Relaxed structures from a DFT study of these cases:
- the reaction Hf(NH2)* + F* + NH3(g) → Hf(NH2)2* + HF(g) at a top Hf atom (originally bonded to already come out onto the surface, 6.3 Å from its site, and has 6 F) on fluorinated monoclinic HfO2(-111), with 18.3 F per nm²
- the reaction Hf(NH2)2* + 2 F* → Hf vacancy + HfF2(NH2)2(g) at a top Hf atom (originally bonded to already come out onto the surface, 6.3 Å from its site, and has 6 F) on fluorinated monoclinic HfO2(-111), with 18.3 F per nm²
- the reaction Hf* + 4 F* → Hf vacancy + HfF4(g) at a top Hf atom (originally bonded to already come out onto the surface, 6.3 Å from its site, and has 6 F) on fluorinated monoclinic HfO2(-111), with 18.3 F per nm²
- the reaction Hf* + 4 F* + 2 NH3(g) → Hf vacancy + HfF2(NH2)2(g) + 2 HF(g) at a top Hf atom (originally bonded to already come out onto the surface, 6.3 Å from its site, and has 6 F) on fluorinated monoclinic HfO2(-111), with 18.3 F per nm²
- a top Hf atom (originally bonded to already come out onto the surface, 6.3 Å from its site, and has 6 F) carrying 1 NH2 (the surface has 1 F fewer) on fluorinated monoclinic HfO2(-111), with 18.3 F per nm²
- a top Hf atom (originally bonded to already come out onto the surface, 6.3 Å from its site, and has 6 F) carrying 2 NH2 (the surface has 2 F fewer) on fluorinated monoclinic HfO2(-111), with 18.3 F per nm²

They can include metastable forms and reference structures, such as a clean host or a free molecule. Learned potentials proposed many of the starting structures, and made any amorphous part.

A slab (F46H4Hf36N2O48), relaxed in r2SCAN+rVV10 with the first 48 atoms held:
136
Lattice="11.8704 0 0 -4.9449 11.0328 0 0 0 30" pbc="T T F"
F 9.338 1.95 6.002
F 3.736 5.632 6
F -1.868 9.308 6
F 6.496 1.331 6.55
F 0.893 5.012 6.549
F 7.156 8.689 6.55
F 2.478 2.904 6.79
F 8.741 6.584 6.793
F 3.136 10.257 6.793
F -0.059 2.375 6.91
F 6.208 6.051 6.912
F 0.603 9.726 6.913
F 7.902 3.656 7.112
F 2.297 7.333 7.113
F -3.308 11.009 7.113
F 10.588 0.273 7.436
F 4.982 3.952 7.436
F -0.624 7.63 7.437
O 4.238 0.622 7.831
Hf 9.644 2.478 7.787
O -1.368 4.301 7.831
Hf 4.039 6.155 7.787
O 4.898 7.978 7.832
Hf -1.566 9.832 7.787
Hf 6.326 0.195 8.047
Hf 0.721 3.875 8.045
Hf 6.986 7.552 8.046
Hf 3.796 2.488 8.232
Hf -1.809 6.166 8.234
Hf 4.457 9.844 8.233
F 8.348 0.873 8.5
F 2.743 4.551 8.499
F -2.862 8.229 8.502
Hf 0.484 0.349 8.714
Hf 6.749 4.027 8.713
Hf 1.143 7.705 8.713
F 1.806 2.053 8.871
O 5.873 2.157 8.941
F 8.072 5.729 8.873
O 0.267 5.835 8.941
F 2.467 9.407 8.875
O 6.533 9.512 8.942
O -0.677 2.062 9.205
O 5.588 5.74 9.205
O -0.017 9.419 9.206
O 8.494 3.226 9.455
O 2.889 6.904 9.455
O -2.716 10.583 9.456
O 3.815 2.916 10.171
O -1.789 6.582 10.166
O 4.47 10.272 10.171
O 6.605 0.205 10.489
O 0.994 3.875 10.482
O 7.26 7.566 10.477
O 0.21 0.251 10.817
O 6.477 3.93 10.818
O 0.867 7.598 10.816
Hf 5.511 1.975 11.091
Hf -0.093 5.638 11.087
Hf 6.148 9.338 11.098
O 4.857 7.774 11.246
O 4.21 0.424 11.266
Hf -0.288 2.306 11.32
O -1.394 4.094 11.304
Hf 5.962 5.996 11.287
Hf 0.37 9.672 11.296
O 9.632 1.686 11.534
Hf 8.533 3.464 11.527
O 4.028 5.355 11.546
Hf 2.922 7.141 11.511
O -1.582 9.044 11.534
Hf -2.679 10.846 11.502
Hf 8.359 0.125 11.729
Hf 2.739 3.786 11.724
Hf -2.857 7.489 11.677
O 1.773 1.845 11.975
O 8.023 5.534 11.963
O 2.417 9.196 11.976
O 7.25 1.912 12.338
O 1.641 5.561 12.343
O -3.972 9.271 12.34
O 4.435 2.854 12.642
O -1.174 6.527 12.621
O 5.113 10.211 12.648
O 6.013 6.33 13.341
O 0.393 9.942 13.343
O -0.252 2.527 13.372
O 2.601 0.002 13.624
O 3.284 7.383 13.611
O 8.832 3.735 13.683
O -3.205 7.316 13.809
O 3.013 10.953 13.84
O 2.362 3.599 13.878
F 0.824 7.411 13.89
F 6.406 3.776 13.964
Hf 7.746 5.486 14.035
Hf 1.449 1.753 14.135
Hf 2.129 9.115 14.067
F -4.794 11.029 14.16
F 5.501 1.237 14.346
F -0.122 4.894 14.317
F 6.17 8.673 14.48
Hf 4.434 3.277 14.582
Hf -1.138 6.93 14.557
Hf -3.569 9.261 14.602
Hf 5.026 10.638 14.636
Hf 7.562 1.954 14.73
Hf 1.939 5.59 14.723
O 9.608 1.502 14.825
O 4.034 5.167 14.91
O -1.529 8.813 14.917
Hf 4.851 7.007 15.052
Hf -0.731 10.672 15.064
Hf -1.388 3.323 15.196
F 3.266 1.786 15.379
F -2.422 5.561 15.391
F 3.844 9.125 15.383
F 6.635 5.813 15.684
F 0.99 9.474 15.688
N 0.324 2.088 15.94
F 2.736 7.019 15.928
F -2.849 10.668 15.932
F 5.739 2.908 16.05
F 0.231 6.562 15.977
F 7.399 0.717 16.192
F 1.836 4.445 16.25
F 7.995 8.245 16.182
N 8.507 3.193 16.258
F 5.961 10.527 16.338
H 0.045 1.215 16.393
H 8.115 4.051 16.638
H 0.767 2.659 16.656
F -0.896 4.186 16.839
F 4.535 0.137 16.856
F 5.151 7.439 16.863
H 8.569 2.579 17.07

A slab (F46H4Hf36N2O48), relaxed in r2SCAN+rVV10 with the first 48 atoms held:
136
Lattice="11.8704 0 0 -4.9449 11.0328 0 0 0 30" pbc="T T F"
F 9.338 1.95 6.002
F 3.736 5.632 6
F -1.868 9.308 6
F 6.496 1.331 6.55
F 0.893 5.012 6.549
F 7.156 8.689 6.55
F 2.478 2.904 6.79
F 8.741 6.584 6.793
F 3.136 10.257 6.793
F -0.059 2.375 6.91
F 6.208 6.051 6.912
F 0.603 9.726 6.913
F 7.902 3.656 7.112
F 2.297 7.333 7.113
F -3.308 11.009 7.113
F 10.588 0.273 7.436
F 4.982 3.952 7.436
F -0.624 7.63 7.437
O 4.238 0.622 7.831
Hf 9.644 2.478 7.787
O -1.368 4.301 7.831
Hf 4.039 6.155 7.787
O 4.898 7.978 7.832
Hf -1.566 9.832 7.787
Hf 6.326 0.195 8.047
Hf 0.721 3.875 8.045
Hf 6.986 7.552 8.046
Hf 3.796 2.488 8.232
Hf -1.809 6.166 8.234
Hf 4.457 9.844 8.233
F 8.348 0.873 8.5
F 2.743 4.551 8.499
F -2.862 8.229 8.502
Hf 0.484 0.349 8.714
Hf 6.749 4.027 8.713
Hf 1.143 7.705 8.713
F 1.806 2.053 8.871
O 5.873 2.157 8.941
F 8.072 5.729 8.873
O 0.267 5.835 8.941
F 2.467 9.407 8.875
O 6.533 9.512 8.942
O -0.677 2.062 9.205
O 5.588 5.74 9.205
O -0.017 9.419 9.206
O 8.494 3.226 9.455
O 2.889 6.904 9.455
O -2.716 10.583 9.456
O 3.812 2.916 10.178
O -1.787 6.582 10.166
O 4.47 10.268 10.167
O 6.603 0.214 10.492
O 1.001 3.88 10.498
O 7.262 7.558 10.473
O 0.209 0.25 10.817
O 6.479 3.929 10.819
O 0.866 7.597 10.818
Hf 5.494 1.987 11.111
Hf -0.087 5.639 11.09
Hf 6.157 9.331 11.09
O 4.862 7.773 11.245
O 4.204 0.426 11.261
Hf -0.286 2.309 11.32
O -1.395 4.095 11.294
Hf 5.959 5.992 11.283
Hf 0.369 9.679 11.301
O 9.626 1.684 11.533
Hf 8.538 3.466 11.516
O 4.02 5.361 11.533
Hf 2.921 7.147 11.514
O -1.576 9.041 11.547
Hf -2.68 10.843 11.505
Hf 8.357 0.115 11.712
Hf 2.755 3.785 11.75
Hf -2.856 7.483 11.68
O 1.772 1.841 11.977
O 8.022 5.53 11.969
O 2.403 9.203 11.974
O -3.971 9.259 12.333
O 7.243 1.915 12.356
O 1.643 5.568 12.366
O -1.179 6.521 12.622
O 5.115 10.201 12.632
O 4.456 2.868 12.674
O 5.993 6.272 13.339
O -0.263 2.535 13.366
O 0.413 10.009 13.352
O 3.298 7.429 13.593
O -2.348 11.027 13.62
O 8.817 3.714 13.669
O -3.219 7.302 13.813
O 3.038 10.946 13.827
O 2.339 3.593 13.895
F 0.803 7.438 13.886
Hf 7.725 5.47 14.04
Hf 1.435 1.743 14.126
Hf 2.124 9.121 14.084
F -4.793 11.024 14.113
F 6.405 3.721 14.196
F -0.146 4.893 14.322
F 5.511 1.326 14.495
F 6.17 8.647 14.453
Hf 7.632 1.926 14.637
Hf -1.163 6.933 14.555
Hf -3.573 9.257 14.605
Hf 5.049 10.617 14.614
Hf 4.373 3.299 14.674
Hf 1.906 5.604 14.719
O 9.651 1.484 14.822
O 3.976 5.216 14.877
O -1.532 8.824 14.898
Hf 4.834 7.017 15.052
Hf -0.738 10.688 15.073
Hf -1.393 3.324 15.21
F 3.212 1.746 15.375
F -2.431 5.543 15.384
F 3.85 9.144 15.396
F 6.631 5.883 15.686
F 0.979 9.487 15.695
N 0.316 2.091 15.938
F 2.666 7.084 15.884
F -2.886 10.661 15.93
F 0.196 6.564 15.977
F 7.376 0.76 16.156
N 8.459 3.182 16.224
F 8.002 8.232 16.181
F 1.818 4.463 16.251
F 6.029 10.48 16.293
H 0.044 1.215 16.391
F 5.294 3.131 16.355
H 8.07 4.048 16.588
H 0.777 2.654 16.65
F 4.477 0.088 16.886
F -0.926 4.171 16.863
F 5.071 7.414 16.878
H 8.493 2.575 17.042

A slab (F46H4Hf36N2O48), relaxed in r2SCAN+rVV10 with the first 48 atoms held:
136
Lattice="11.8704 0 0 -4.9449 11.0328 0 0 0 30" pbc="T T F"
F 9.338 1.95 6.002
F 3.736 5.632 6
F -1.868 9.308 6
F 6.496 1.331 6.55
F 0.893 5.012 6.549
F 7.156 8.689 6.55
F 2.478 2.904 6.79
F 8.741 6.584 6.793
F 3.136 10.257 6.793
F -0.059 2.375 6.91
F 6.208 6.051 6.912
F 0.603 9.726 6.913
F 7.902 3.656 7.112
F 2.297 7.333 7.113
F -3.308 11.009 7.113
F 10.588 0.273 7.436
F 4.982 3.952 7.436
F -0.624 7.63 7.437
O 4.238 0.622 7.831
Hf 9.644 2.478 7.787
O -1.368 4.301 7.831
Hf 4.039 6.155 7.787
O 4.898 7.978 7.832
Hf -1.566 9.832 7.787
Hf 6.326 0.195 8.047
Hf 0.721 3.875 8.045
Hf 6.986 7.552 8.046
Hf 3.796 2.488 8.232
Hf -1.809 6.166 8.234
Hf 4.457 9.844 8.233
F 8.348 0.873 8.5
F 2.743 4.551 8.499
F -2.862 8.229 8.502
Hf 0.484 0.349 8.714
Hf 6.749 4.027 8.713
Hf 1.143 7.705 8.713
F 1.806 2.053 8.871
O 5.873 2.157 8.941
F 8.072 5.729 8.873
O 0.267 5.835 8.941
F 2.467 9.407 8.875
O 6.533 9.512 8.942
O -0.677 2.062 9.205
O 5.588 5.74 9.205
O -0.017 9.419 9.206
O 8.494 3.226 9.455
O 2.889 6.904 9.455
O -2.716 10.583 9.456
O 3.785 2.904 10.189
O -1.794 6.566 10.175
O 4.479 10.297 10.163
O 6.585 0.206 10.478
O 1.003 3.859 10.517
O 7.274 7.559 10.481
O 0.215 0.259 10.801
O 6.482 3.943 10.814
O 0.871 7.61 10.822
Hf 5.464 2.002 11.113
Hf -0.078 5.647 11.116
Hf 6.145 9.32 11.083
Hf -0.275 2.304 11.248
O 4.867 7.774 11.204
O 4.195 0.419 11.284
O -1.369 4.08 11.333
Hf 5.968 5.989 11.295
Hf 0.37 9.678 11.301
Hf 8.54 3.5 11.523
O 4.027 5.354 11.528
Hf 2.926 7.134 11.508
O -1.586 9.037 11.547
Hf -2.675 10.834 11.487
O 9.654 1.695 11.587
Hf 8.353 0.125 11.702
Hf -2.858 7.455 11.712
Hf 2.774 3.784 11.83
O 8.024 5.54 12.009
O 2.419 9.239 11.969
O 1.752 1.818 12.05
O 7.231 1.91 12.282
O 1.657 5.58 12.338
O -3.989 9.275 12.332
O -1.187 6.534 12.631
O 5.118 10.206 12.629
O 4.471 2.863 12.7
O 5.962 6.265 13.339
F -0.232 2.445 13.368
O 0.445 9.998 13.363
O 3.374 7.486 13.517
O 8.701 3.655 13.621
O -2.337 10.897 13.63
O 8.048 0.024 13.887
O -3.249 7.331 13.873
O 2.312 3.6 13.964
F 0.809 7.451 13.96
Hf 7.647 5.38 14.117
Hf 2.179 9.098 14.059
Hf 1.497 1.627 14.192
F -0.087 4.972 14.308
O 0.197 0.036 14.468
Hf 7.68 2.097 14.455
F 6.166 8.696 14.457
Hf -3.514 9.314 14.475
F 5.688 1.292 14.616
O 6.443 3.763 14.598
Hf -1.217 6.817 14.606
Hf 5.155 10.692 14.594
Hf 4.488 3.381 14.779
Hf 1.824 5.556 14.824
F 9.77 1.608 14.878
O 3.933 5.276 14.94
Hf 4.815 7.059 15.017
O -1.528 8.783 15.018
F 3.379 1.623 15.114
Hf -0.618 10.637 15.096
F 3.9 9.18 15.284
F 9.324 5.53 15.458
F 6.672 6.222 15.712
F 1.143 9.601 15.72
F 2.589 7.221 15.779
F -2.671 10.782 16.027
F 0.108 6.568 16.083
F 7.713 1.83 16.343
N 0.871 1.996 16.264
H -0.018 2.492 16.353
F 1.773 4.584 16.449
F 7.648 9.062 16.361
F 4.619 3.142 16.66
H 1.516 2.62 16.752
N 5.5 10.54 16.82
F 4.61 0.12 16.894
F 4.978 7.596 16.86
H 5.3 9.573 17.095
H 9.773 0.086 17.326
Hf 0.586 0.066 17.374
F -0.215 1.194 18.67
F -3.303 10.242 18.674

A slab (F46H4Hf36N2O48), relaxed in r2SCAN+rVV10 with the first 48 atoms held:
136
Lattice="11.8704 0 0 -4.9449 11.0328 0 0 0 30" pbc="T T F"
F 9.338 1.95 6.002
F 3.736 5.632 6
F -1.868 9.308 6
F 6.496 1.331 6.55
F 0.893 5.012 6.549
F 7.156 8.689 6.55
F 2.478 2.904 6.79
F 8.741 6.584 6.793
F 3.136 10.257 6.793
F -0.059 2.375 6.91
F 6.208 6.051 6.912
F 0.603 9.726 6.913
F 7.902 3.656 7.112
F 2.297 7.333 7.113
F -3.308 11.009 7.113
F 10.588 0.273 7.436
F 4.982 3.952 7.436
F -0.624 7.63 7.437
O 4.238 0.622 7.831
Hf 9.644 2.478 7.787
O -1.368 4.301 7.831
Hf 4.039 6.155 7.787
O 4.898 7.978 7.832
Hf -1.566 9.832 7.787
Hf 6.326 0.195 8.047
Hf 0.721 3.875 8.045
Hf 6.986 7.552 8.046
Hf 3.796 2.488 8.232
Hf -1.809 6.166 8.234
Hf 4.457 9.844 8.233
F 8.348 0.873 8.5
F 2.743 4.551 8.499
F -2.862 8.229 8.502
Hf 0.484 0.349 8.714
Hf 6.749 4.027 8.713
Hf 1.143 7.705 8.713
F 1.806 2.053 8.871
O 5.873 2.157 8.941
F 8.072 5.729 8.873
O 0.267 5.835 8.941
F 2.467 9.407 8.875
O 6.533 9.512 8.942
O -0.677 2.062 9.205
O 5.588 5.74 9.205
O -0.017 9.419 9.206
O 8.494 3.226 9.455
O 2.889 6.904 9.455
O -2.716 10.583 9.456
O 3.79 2.9 10.185
O -1.797 6.572 10.178
O 4.479 10.293 10.164
O 6.592 0.196 10.484
O 1.003 3.866 10.516
O 7.27 7.56 10.491
O 0.213 0.26 10.802
O 6.482 3.944 10.815
O 0.874 7.613 10.825
Hf 5.472 1.997 11.112
Hf -0.098 5.657 11.129
Hf 6.152 9.319 11.083
Hf -0.273 2.309 11.245
O 4.86 7.778 11.227
O 4.199 0.418 11.281
O -1.374 4.08 11.319
Hf 5.971 5.992 11.3
Hf 0.37 9.676 11.305
Hf 8.539 3.501 11.524
O 4.022 5.356 11.526
Hf 2.926 7.135 11.5
O -1.583 9.042 11.548
Hf -2.674 10.838 11.488
O 9.66 1.693 11.597
Hf 8.358 0.121 11.706
Hf -2.844 7.455 11.736
Hf 2.781 3.775 11.81
O 1.749 1.824 12.042
O 8.023 5.542 12.01
O 2.431 9.226 11.993
O 7.235 1.905 12.282
O 1.645 5.579 12.347
O -3.985 9.281 12.333
O 5.115 10.199 12.626
O 4.487 2.861 12.69
O -1.184 6.532 12.652
O 5.961 6.28 13.34
F -0.206 2.522 13.364
O 0.442 9.99 13.367
O 8.703 3.659 13.61
O 3.288 7.388 13.555
O -2.344 10.923 13.622
O 8.047 0.022 13.894
O 2.357 3.618 13.934
O -3.264 7.342 13.892
Hf 7.647 5.384 14.114
F 0.776 7.457 14.061
Hf 2.161 9.092 14.075
Hf 1.498 1.653 14.189
O 0.184 0.075 14.447
F -0.052 5.073 14.436
Hf 7.688 2.099 14.452
F 6.171 8.709 14.453
Hf -3.526 9.341 14.475
F 5.691 1.3 14.614
O 6.46 3.763 14.606
Hf 5.15 10.706 14.587
Hf 1.934 5.611 14.676
Hf -1.251 6.835 14.687
F 9.781 1.627 14.842
Hf 4.509 3.375 14.777
O 3.997 5.275 14.967
Hf 4.834 7.073 15.045
O -1.564 8.833 15.007
F 3.379 1.639 15.108
Hf -0.631 10.655 15.099
F 3.917 9.153 15.243
F 9.278 5.505 15.467
F 6.67 6.233 15.715
F 1.153 9.654 15.726
F 2.584 7.222 15.815
F -2.707 10.841 16.013
N 0.863 2.063 16.245
F 7.738 1.8 16.336
H -0.018 2.577 16.314
F 1.735 4.712 16.343
F -0.196 6.785 16.298
F 7.623 9.118 16.362
H 1.511 2.691 16.728
F 4.637 3.122 16.656
N 5.469 10.58 16.806
F 4.572 0.12 16.903
F 5.001 7.626 16.878
H 5.28 9.617 17.103
H 9.737 0.132 17.301
Hf 0.554 0.137 17.36
F -0.272 1.27 18.633
F -3.34 10.335 18.674

A slab (F46H4Hf36N2O48), relaxed in r2SCAN+rVV10 with the first 48 atoms held:
136
Lattice="11.8704 0 0 -4.9449 11.0328 0 0 0 30" pbc="T T F"
F 9.338 1.95 6.002
F 3.736 5.632 6
F -1.868 9.308 6
F 6.496 1.331 6.55
F 0.893 5.012 6.549
F 7.156 8.689 6.55
F 2.478 2.904 6.79
F 8.741 6.584 6.793
F 3.136 10.257 6.793
F -0.059 2.375 6.91
F 6.208 6.051 6.912
F 0.603 9.726 6.913
F 7.902 3.656 7.112
F 2.297 7.333 7.113
F -3.308 11.009 7.113
F 10.588 0.273 7.436
F 4.982 3.952 7.436
F -0.624 7.63 7.437
O 4.238 0.622 7.831
Hf 9.644 2.478 7.787
O -1.368 4.301 7.831
Hf 4.039 6.155 7.787
O 4.898 7.978 7.832
Hf -1.566 9.832 7.787
Hf 6.326 0.195 8.047
Hf 0.721 3.875 8.045
Hf 6.986 7.552 8.046
Hf 3.796 2.488 8.232
Hf -1.809 6.166 8.234
Hf 4.457 9.844 8.233
F 8.348 0.873 8.5
F 2.743 4.551 8.499
F -2.862 8.229 8.502
Hf 0.484 0.349 8.714
Hf 6.749 4.027 8.713
Hf 1.143 7.705 8.713
F 1.806 2.053 8.871
O 5.873 2.157 8.941
F 8.072 5.729 8.873
O 0.267 5.835 8.941
F 2.467 9.407 8.875
O 6.533 9.512 8.942
O -0.677 2.062 9.205
O 5.588 5.74 9.205
O -0.017 9.419 9.206
O 8.494 3.226 9.455
O 2.889 6.904 9.455
O -2.716 10.583 9.456
O 3.79 2.915 10.191
O -1.787 6.59 10.167
O 4.487 10.303 10.157
O 6.585 0.217 10.483
O 1.004 3.848 10.502
O 7.279 7.55 10.472
O 0.217 0.266 10.794
O 6.48 3.94 10.818
O 0.87 7.621 10.814
Hf 5.467 2.005 11.124
Hf -0.07 5.645 11.103
Hf 6.142 9.312 11.072
Hf -0.272 2.304 11.246
O 4.869 7.76 11.164
O 4.192 0.42 11.289
O -1.375 4.087 11.302
Hf 5.972 5.991 11.298
Hf 0.383 9.675 11.29
Hf 8.542 3.496 11.525
Hf 2.93 7.138 11.515
Hf -2.678 10.853 11.483
O 9.661 1.691 11.599
O 4.049 5.347 11.573
O -1.574 9.059 11.589
Hf 8.358 0.129 11.698
Hf -2.852 7.462 11.697
Hf 2.76 3.794 11.819
O 8.031 5.538 12.004
O 2.433 9.232 11.959
O 1.744 1.823 12.067
O 7.226 1.923 12.307
O 1.663 5.591 12.274
O -3.97 9.283 12.276
O -1.171 6.542 12.616
O 5.11 10.135 12.628
O 4.418 2.807 12.717
F -0.252 2.558 13.336
O 6.002 6.355 13.346
O 0.51 10.033 13.338
O 3.433 7.532 13.523
O 8.724 3.647 13.621
O 8.105 0.063 13.823
O -2.322 10.942 13.769
O -3.233 7.333 13.859
O 2.323 3.649 13.979
F 0.852 7.485 13.974
Hf 7.663 5.375 14.1
Hf 2.243 9.133 14.063
O 0.192 0.07 14.231
Hf 1.434 1.712 14.232
O 6.369 3.774 14.344
F -0.044 5.012 14.299
Hf -3.52 9.329 14.422
Hf 7.665 2.146 14.502
Hf -1.177 6.86 14.571
F 6.258 8.742 14.641
Hf 5.205 10.74 14.57
F 5.679 1.317 14.691
Hf 4.446 3.368 14.752
O -1.5 8.82 14.944
F 9.761 1.677 14.979
O 3.947 5.274 15.017
Hf 1.816 5.525 14.991
Hf 4.837 7.061 15.018
Hf -0.594 10.648 15.001
F 3.3 1.641 15.287
F 3.96 9.236 15.312
F 9.368 5.571 15.441
F 6.687 6.133 15.73
F 1.156 9.662 15.708
F 2.615 7.252 15.794
F 0.67 2.109 15.929
F 0.136 6.559 16.095
F 7.75 0.723 16.206
F -3.724 9.614 16.305
N 8.097 3.143 16.497
F 5.035 3.094 16.574
H 8.615 4.016 16.561
F 1.818 4.52 16.563
N 5.477 10.875 16.801
H 7.186 3.309 16.934
F 5.024 7.591 16.857
F -0.844 10.804 16.871
H 11.402 0.042 17.012
H 5.284 9.977 17.25
Hf 9.188 1.522 17.497
F 10.582 2.705 17.949
F 8.365 1.071 19.115

A slab (F46H4Hf36N2O48), relaxed in r2SCAN+rVV10 with the first 48 atoms held:
136
Lattice="11.8704 0 0 -4.9449 11.0328 0 0 0 30" pbc="T T F"
F 9.338 1.95 6.002
F 3.736 5.632 6
F -1.868 9.308 6
F 6.496 1.331 6.55
F 0.893 5.012 6.549
F 7.156 8.689 6.55
F 2.478 2.904 6.79
F 8.741 6.584 6.793
F 3.136 10.257 6.793
F -0.059 2.375 6.91
F 6.208 6.051 6.912
F 0.603 9.726 6.913
F 7.902 3.656 7.112
F 2.297 7.333 7.113
F -3.308 11.009 7.113
F 10.588 0.273 7.436
F 4.982 3.952 7.436
F -0.624 7.63 7.437
O 4.238 0.622 7.831
Hf 9.644 2.478 7.787
O -1.368 4.301 7.831
Hf 4.039 6.155 7.787
O 4.898 7.978 7.832
Hf -1.566 9.832 7.787
Hf 6.326 0.195 8.047
Hf 0.721 3.875 8.045
Hf 6.986 7.552 8.046
Hf 3.796 2.488 8.232
Hf -1.809 6.166 8.234
Hf 4.457 9.844 8.233
F 8.348 0.873 8.5
F 2.743 4.551 8.499
F -2.862 8.229 8.502
Hf 0.484 0.349 8.714
Hf 6.749 4.027 8.713
Hf 1.143 7.705 8.713
F 1.806 2.053 8.871
O 5.873 2.157 8.941
F 8.072 5.729 8.873
O 0.267 5.835 8.941
F 2.467 9.407 8.875
O 6.533 9.512 8.942
O -0.677 2.062 9.205
O 5.588 5.74 9.205
O -0.017 9.419 9.206
O 8.494 3.226 9.455
O 2.889 6.904 9.455
O -2.716 10.583 9.456
O 3.787 2.894 10.178
O -1.812 6.579 10.172
O 4.48 10.278 10.176
O 6.6 0.198 10.465
O 0.966 3.81 10.467
O 7.285 7.562 10.507
O 0.225 0.261 10.809
O 6.488 3.931 10.809
O 0.853 7.637 10.808
Hf 5.501 1.968 11.049
Hf -0.099 5.642 11.083
Hf 6.158 9.316 11.097
Hf -0.298 2.29 11.249
O 4.891 7.764 11.239
O 4.2 0.433 11.276
O -1.389 4.068 11.333
Hf 5.965 5.982 11.305
Hf 0.367 9.67 11.315
Hf 8.53 3.493 11.531
O 4.037 5.348 11.513
Hf 2.913 7.132 11.513
Hf -2.668 10.84 11.508
O 9.629 1.685 11.581
O -1.583 9.044 11.572
Hf 8.356 0.097 11.726
Hf -2.858 7.458 11.746
Hf 2.721 3.833 11.756
O 8.003 5.537 12.04
O 2.411 9.225 11.982
O 1.742 1.834 12.104
O 1.654 5.589 12.118
O 7.207 1.881 12.306
O -3.969 9.289 12.365
O 4.524 2.924 12.621
O -1.191 6.495 12.628
O 5.135 10.21 12.648
F -0.265 2.455 13.354
O 5.885 6.096 13.395
O 0.452 10.037 13.37
O 3.418 7.493 13.527
O 8.669 3.631 13.634
O -2.275 10.977 13.644
O 2.418 3.649 13.88
O -3.237 7.309 13.885
O 3.108 11.008 13.913
F 0.766 7.51 13.976
Hf 2.156 9.053 14.075
Hf 1.459 1.662 14.198
Hf 7.66 5.37 14.155
F 0.083 4.982 14.261
O 0.205 0.059 14.44
Hf 7.706 2.041 14.476
Hf 4.528 3.274 14.521
F 6.145 8.64 14.482
Hf -3.505 9.327 14.544
F 5.604 1.326 14.586
Hf -1.127 6.774 14.588
Hf 5.17 10.609 14.627
O 6.453 3.707 14.74
F 9.749 1.542 14.905
Hf 4.716 6.911 15.032
O -1.487 8.725 15.002
Hf -0.66 10.596 15.119
F 3.341 1.792 15.33
O 3.952 5.04 15.277
F 9.387 5.489 15.434
F 3.842 9.106 15.371
Hf 1.767 5.023 15.485
F 0.935 2.899 15.716
F 6.655 6.186 15.74
F 1.109 9.543 15.744
F 2.519 6.942 15.758
F -2.653 10.682 15.969
F 0.121 6.288 16.189
F 7.61 1.721 16.349
F 7.775 8.654 16.347
F 5.644 10.326 16.578
F 4.657 0.213 16.87
N 4.956 7.495 17.082
F 2.054 4.549 17.271
H 4.079 7.789 17.51
H 5.282 6.698 17.628
Hf 6.517 9.031 18.122
H -3.071 10.555 18.394
N -4.035 10.446 18.683
F 7.239 7.404 18.818
H 0.691 0.153 19.338
F 5.102 9.495 19.292
